Relaxed point defects in MgSnAsP (I212121)

Each is one defect in a periodic cell, named by the atoms that it adds and removes. Nearby atoms may have rearranged, and its site needn't be the most stable one. Unless it was free, the lattice is the bulk crystal's, which may come from another functional.

Si in place of one As atom (As11Mg12P12SiSn12, charge +1), relaxed in r2SCAN+rVV10:
48
Lattice="-2.967 -9.016 -5.8371 2.967 -9.016 5.8371 -11.8681 0 0" pbc="T T T"
Sn -5.931 -10.538 -4.47
Mg -3.028 -7.572 -4.525
Mg -8.817 -7.385 -4.527
Sn -11.981 -10.412 -4.38
Si -11.013 -8.218 -3.313
As -12.905 -6.513 -3.107
As -7.507 -11.952 -2.977
As -1.516 -11.98 -2.854
As -4.42 -9.055 -2.936
As -7.442 -5.97 -2.885
Sn -5.93 -13.413 -1.482
Sn -5.933 -7.534 -1.464
Sn -11.849 -13.525 -1.442
Mg -2.814 -4.782 -1.435
Mg -8.882 -10.519 -1.305
Mg -2.963 -10.486 -1.325
Mg -8.897 -4.483 -1.318
Sn -11.707 -7.705 -0.923
P -7.354 -14.941 -0.12
P -1.511 -3.046 -0.078
P -1.476 -14.952 0.011
P -10.399 -12.065 0.027
P -4.453 -12.019 0.02
P -7.463 -8.925 -0.008
P -4.42 -6.108 -0.014
P -4.457 -0.036 -0.009
P -7.463 -2.897 0.086
P -1.573 -9.026 0.227
P -10.328 -5.976 0.188
Mg -5.927 -4.505 1.316
Sn -8.789 -13.537 1.364
Sn -2.968 -13.496 1.444
Mg -5.972 -10.498 1.35
Mg -0.021 -4.425 1.436
Mg -0.028 -10.603 1.485
Sn -8.841 -7.482 1.552
Sn -3.047 -7.506 1.584
As -7.365 -12.041 2.909
As 1.421 -8.999 2.908
As -1.467 -5.958 2.932
As -1.394 -12.16 3.023
As -4.527 -9.091 2.993
As -7.288 -5.993 2.972
Sn -8.964 -10.577 4.324
Sn -2.953 -10.573 4.442
Mg -5.946 -7.563 4.539
Mg -0.006 -7.474 4.471
P -7.546 -9.119 5.752

Si in place of one As atom (As31Mg32P32SiSn32, charge -1), relaxed in r2SCAN+rVV10:
128
Lattice="-11.8681 0 11.6742 11.8681 0 11.6742 0 12.0213 11.6742" pbc="T T T"
As -1.44 0.004 2.922
Sn -2.968 1.502 4.399
Mg 0.001 4.503 4.473
P -4.456 0.049 5.84
P 1.479 0.071 5.82
P -1.491 2.958 5.844
Sn 0.004 1.491 7.268
As -4.419 3.018 8.758
As 1.517 3.007 8.751
As -1.524 6.006 8.755
Sn -5.945 4.511 10.245
Sn -0.001 4.504 10.233
Sn 5.937 4.512 10.236
Mg -8.911 1.483 10.337
Mg -2.961 1.508 10.293
Mg 2.97 1.502 10.293
Mg 8.903 1.501 10.307
Mg -2.972 7.511 10.305
Mg 2.97 7.518 10.303
Sn 0.005 10.531 10.252
P -7.419 3.055 11.676
P -1.487 3.057 11.675
P 4.446 3.055 11.672
P -4.445 5.959 11.679
P 1.485 5.96 11.668
P -1.493 9.063 11.67
Mg -5.935 1.48 13.019
Mg -0.003 1.501 13.031
Mg 5.933 1.505 13.033
Mg 0.007 7.521 13.028
Sn -8.915 4.488 13.132
Sn -2.962 4.51 13.134
Sn 2.971 4.515 13.12
Si -7.299 0.002 14.602
As -1.446 0.007 14.591
As 4.49 0.005 14.594
As -10.423 3.001 14.625
As -4.492 2.992 14.58
As 1.444 3 14.589
As 7.376 3.001 14.593
As -7.378 6.008 14.592
As -1.431 6.028 14.59
As 4.49 6.022 14.597
As -4.49 9.006 14.596
As 1.447 9.011 14.562
Sn -8.833 1.44 16.009
Sn -2.974 1.501 16.074
Sn 2.965 1.504 16.074
Mg -5.942 4.484 16.144
Mg 0.004 4.515 16.141
Mg 5.931 4.512 16.141
Sn -8.898 7.507 16.072
Sn -2.961 7.511 16.077
Sn 2.954 7.533 16.063
Sn 8.905 7.512 16.065
Mg -5.934 10.514 16.144
Mg 0.024 10.508 16.137
Mg 5.942 10.531 16.155
P 1.482 0.048 17.516
P -4.429 0.052 17.541
P -7.434 2.954 17.514
P -1.477 2.96 17.507
P 4.451 2.956 17.515
P -4.453 6.049 17.504
P -10.388 6.061 17.517
P 1.488 6.06 17.514
P 7.417 6.061 17.51
P -7.417 8.964 17.515
P -1.479 8.969 17.514
P 4.455 8.966 17.513
Mg 2.958 10.536 18.843
Sn -5.938 1.518 18.943
Mg -8.899 4.499 18.868
Mg -2.967 4.503 18.873
Mg 2.963 4.507 18.879
Mg 8.895 4.511 18.872
Mg -2.966 10.518 18.873
Sn -0.004 1.504 18.961
Sn 5.93 1.5 18.965
Sn -5.93 7.504 18.954
Sn 0.004 7.512 18.956
Sn 5.921 7.51 18.951
As -4.411 3.009 20.436
As 1.529 3.001 20.44
As -7.46 6.002 20.428
As -1.521 6.003 20.431
As 4.41 6.005 20.433
As -10.351 9.024 20.435
As -4.411 9.017 20.423
As 1.53 9.029 20.423
As 7.45 9.014 20.429
As -7.457 12.014 20.443
As -1.523 12.019 20.429
As 4.414 12.016 20.42
Sn 0.003 4.507 21.914
Sn -5.94 10.498 21.922
Sn -0.002 10.517 21.905
Sn 5.932 10.521 21.905
Mg -2.966 7.515 21.977
Mg 2.963 7.512 21.976
P -7.439 9.064 23.347
P 4.449 9.064 23.348
P -4.428 11.966 23.318
P 1.488 11.972 23.344
P -1.484 3.05 23.353
P -4.451 5.968 23.354
P 1.489 5.96 23.351
P -1.481 9.062 23.351
P -10.386 11.95 23.372
P 7.418 11.97 23.351
Mg 0.023 1.51 24.719
Mg -5.944 7.531 24.703
Mg 0.002 7.509 24.709
Mg 5.933 7.507 24.71
Sn -2.966 4.509 24.792
Sn -2.973 10.52 24.789
Sn 2.966 10.518 24.792
Sn 8.903 10.516 24.798
Sn -8.826 10.583 24.86
As -1.439 6.01 26.269
As -4.485 9.008 26.275
As 1.445 9.01 26.27
Mg -0.003 10.523 27.815
P -1.481 8.967 29.184
Sn 0 7.518 30.633
Mg -2.96 10.514 30.558
Mg 2.969 10.518 30.555
As -1.524 12.013 32.107

Si in place of one As atom (As31Mg32P32SiSn32, atomic moments summing to 0.4 μB), relaxed in r2SCAN+rVV10:
128
Lattice="-11.8681 0 11.6742 11.8681 0 11.6742 0 12.0213 11.6742" pbc="T T T"
As -1.453 0.009 2.916
Sn 2.96 1.446 4.425
Sn -2.978 1.503 4.398
Mg -0.01 4.497 4.477
P -4.462 0.047 5.835
P -1.507 2.96 5.846
P 1.438 0.047 5.868
Sn -0.037 1.5 7.298
As -4.426 3.01 8.758
As 1.499 3.003 8.761
As -1.542 6.002 8.759
Sn -5.953 4.494 10.247
Sn -0.016 4.504 10.24
Sn 5.929 4.512 10.235
Mg -8.91 1.487 10.319
Mg -2.966 1.507 10.294
Mg 2.958 1.504 10.303
Mg 8.894 1.502 10.302
Mg -2.988 7.507 10.306
Mg 2.952 7.51 10.293
P -7.408 3.011 11.708
P -1.498 3.052 11.683
P 4.443 3.057 11.672
P -4.465 5.952 11.679
P 1.473 5.958 11.669
P -1.506 9.065 11.668
Mg -5.804 1.497 13.019
Mg -0.005 1.5 13.034
Mg 5.923 1.503 13.03
Mg -0.017 7.511 13.017
Sn -8.901 4.476 13.14
Sn -2.966 4.519 13.127
Sn 2.959 4.509 13.115
Si -7.411 0.055 14.549
As -1.446 0 14.592
As 4.482 0.003 14.591
As -10.432 2.979 14.614
As -4.479 3.02 14.614
As 1.438 3 14.592
As 7.369 3.002 14.587
As -7.385 6.01 14.595
As -1.442 6.025 14.594
As 4.485 6.016 14.592
As -4.502 9.009 14.589
As 1.414 9.001 14.573
Sn -2.95 1.517 16.077
Sn 2.961 1.5 16.074
Mg 0.01 4.521 16.14
Mg 5.924 4.505 16.138
Sn -8.91 7.509 16.075
Sn -2.978 7.512 16.071
Sn 2.956 7.53 16.054
Sn 8.896 7.507 16.073
Mg -5.944 10.515 16.139
Mg -0.009 10.516 16.135
Mg -5.966 4.497 16.159
P 1.478 0.045 17.512
P -4.441 0.081 17.527
P -7.454 2.956 17.529
P -1.467 2.967 17.515
P 4.447 2.951 17.513
P -10.399 6.058 17.514
P -4.463 6.051 17.505
P 1.495 6.07 17.512
P 7.395 6.069 17.508
P -7.423 8.961 17.512
P -1.495 8.967 17.51
P 4.452 9.012 17.464
Mg -8.921 4.507 18.885
Mg -2.97 4.509 18.867
Mg 2.965 4.508 18.867
Mg 8.876 4.513 18.873
Sn -0.002 7.517 18.947
Sn 5.915 7.537 18.939
Mg -2.981 10.517 18.868
Mg 2.955 10.525 18.862
Sn -5.954 1.523 18.963
Sn 0.007 1.506 18.956
Sn 5.925 1.494 18.958
Sn -5.938 7.508 18.952
Sn 11.849 7.507 18.955
As -1.531 0.004 20.419
As -4.413 3.014 20.431
As 1.533 3.008 20.436
As -7.464 6.006 20.428
As -1.52 6.006 20.424
As 4.407 6.008 20.425
As -10.364 9.018 20.422
As -4.424 9.021 20.429
As 1.529 9.012 20.427
As 7.443 9.022 20.429
As -7.47 12.012 20.432
As -1.542 12.002 20.443
As 4.401 12.017 20.427
Sn 0.001 4.506 21.908
Sn -5.959 10.503 21.914
Sn 0.004 10.512 21.906
Sn 5.923 10.522 21.912
Sn 11.846 10.515 21.9
Mg -2.97 7.513 21.968
Mg 2.962 7.503 21.983
P -1.487 3.053 23.343
P -4.452 5.966 23.344
P -1.468 9.045 23.342
P -7.454 9.056 23.342
P 4.441 9.062 23.348
P -4.418 11.942 23.312
P -10.408 11.955 23.338
P 1.478 11.972 23.348
P 7.409 11.974 23.347
P 1.499 5.936 23.358
Mg -0.003 1.5 24.702
Mg -5.963 7.508 24.683
Mg 0.011 7.497 24.706
Mg 5.921 7.509 24.708
Sn -2.973 4.506 24.785
Sn -8.91 10.538 24.811
Sn -2.947 10.506 24.774
Sn 2.96 10.517 24.791
Sn 8.891 10.521 24.792
As -4.486 8.995 26.229
As -1.447 6.009 26.264
As 1.436 9.009 26.267
Mg -5.829 10.531 27.808
Mg -0.005 10.513 27.818
P -1.497 8.967 29.185
Mg 2.96 10.512 30.545
Mg -2.973 10.518 30.552
